Relaxed structures: Zn0.125Cd0.875Te/Hg0.5Zn0.3125Mg0.1875Te on Zn0.25Cd0.75Te(001)

Each layer is strained to the substrate's lattice, and an alloy is one quasirandom cell.

Bulk Hg0.5Zn0.3125Mg0.1875Te, strained in its (001) plane (8 Hg, 3 Mg, 16 Te and 5 Zn atoms), relaxed in r2SCAN+rVV10:
32
Lattice="9.0764 0 0 0 9.0764 0 0 0 12.6516" pbc="T T T"
Zn 4.519 0.011 0.841
Zn 0.025 4.516 0.826
Zn 4.516 4.533 0.836
Hg 0.041 9.062 0.823
Te 6.811 4.587 2.201
Te 2.269 4.469 2.307
Te 6.7 9.045 2.322
Te 2.395 0.078 2.431
Zn 2.308 2.315 3.874
Hg 6.764 2.323 3.884
Mg 2.313 6.775 3.916
Mg 6.779 6.777 3.921
Te 0.107 2.273 5.366
Te 0.008 6.812 5.431
Te 4.427 2.378 5.493
Te 4.544 6.682 5.555
Hg 0.019 0.036 7.077
Hg 4.523 0.023 7.067
Hg 0.019 4.51 7.088
Zn 4.515 4.511 7.067
Te 6.69 4.513 8.589
Te 2.392 4.573 8.639
Te 6.808 9.073 8.722
Te 2.27 9.065 8.771
Hg 2.318 2.328 10.343
Hg 6.757 2.303 10.341
Hg 6.739 6.747 10.345
Mg 2.298 6.778 10.333
Te 0 2.371 11.946
Te 0.026 6.67 11.93
Te 4.539 2.272 12.075
Te 4.479 6.811 12.064

A superlattice of the two layers (20 Cd, 10 Hg, 5 Mg, 48 Te and 13 Zn atoms), relaxed in r2SCAN:
96
Lattice="9.0764 0 0 0 9.0764 0 0 0 38.6118" pbc="T T T"
Cd 4.552 0.04 0.802
Zn 9.074 0.05 0.803
Cd 4.552 4.498 0.837
Cd 9.068 4.508 0.772
Te 2.17 0.014 2.341
Te 6.913 0.13 2.394
Te 2.256 4.542 2.447
Te 6.825 4.42 2.5
Zn 6.836 2.248 4.042
Cd 6.828 6.841 3.989
Cd 2.259 2.246 4.069
Cd 2.251 6.847 4.053
Te 4.655 2.26 5.594
Te 8.973 2.27 5.628
Te 4.555 6.816 5.678
Te 9.061 6.81 5.712
Cd 4.559 0.026 7.33
Cd 9.059 0.027 7.341
Cd 4.562 4.514 7.337
Cd 9.06 4.515 7.35
Te 2.269 0.01 8.992
Te 6.809 0.003 9.025
Te 2.265 4.537 9.023
Te 6.817 4.542 9.056
Cd 2.234 2.256 10.701
Cd 6.841 2.255 10.71
Cd 2.233 6.83 10.713
Cd 6.838 6.829 10.718
Te 4.539 2.258 12.323
Te 9.074 2.172 12.439
Te 4.544 6.82 12.351
Te 9.062 6.925 12.466
Cd 4.572 0.017 14.032
Zn 9.049 0.028 14.029
Cd 4.576 4.524 13.982
Cd 9.042 4.536 14.009
Te 2.167 0.005 15.537
Te 2.286 4.541 15.604
Te 6.911 0.101 15.654
Te 6.792 4.445 15.723
Cd 2.282 2.254 17.244
Cd 2.281 6.83 17.231
Zn 6.811 2.26 17.25
Cd 6.802 6.829 17.266
Te 4.642 2.245 18.822
Te 8.986 2.349 18.786
Te 0.023 6.707 18.904
Te 4.522 6.836 18.947
Zn 4.542 4.499 20.304
Hg 0.024 0.031 20.42
Zn 4.549 0.048 20.362
Zn 0.009 4.486 20.358
Te 2.29 4.44 21.801
Te 6.799 4.574 21.754
Te 6.685 9.051 21.915
Te 2.418 0.099 21.96
Zn 2.321 2.32 23.429
Mg 2.316 6.764 23.41
Hg 6.759 2.331 23.474
Mg 6.766 6.761 23.481
Te 0.12 2.276 24.94
Te 0.02 6.811 24.967
Te 4.42 2.378 25.08
Te 4.52 6.679 25.104
Zn 4.508 4.521 26.648
Hg 0.026 0.024 26.651
Hg 4.515 0.007 26.651
Hg 0.022 4.526 26.661
Te 6.688 4.519 28.172
Te 2.39 4.574 28.234
Te 6.807 9.068 28.314
Te 2.269 9.054 28.377
Hg 6.743 2.307 29.942
Mg 2.306 6.764 29.945
Hg 2.321 2.329 29.953
Hg 6.727 6.742 29.956
Te 0.026 6.647 31.53
Te 9.07 2.38 31.555
Te 4.534 2.277 31.715
Te 4.474 6.786 31.703
Zn 0.02 4.514 33.116
Hg 0.037 9.05 33.052
Zn 4.513 9.075 33.126
Zn 4.51 4.525 33.178
Te 6.829 4.579 34.542
Te 6.718 9.025 34.578
Te 2.362 0.052 34.695
Te 2.235 4.47 34.654
Zn 2.252 2.265 36.174
Hg 6.824 2.275 36.186
Mg 6.823 6.801 36.23
Mg 2.25 6.798 36.257
Te 4.427 2.287 37.709
Te 0.105 2.17 37.776
Te 4.554 6.789 37.807
Te 9.056 6.925 37.884
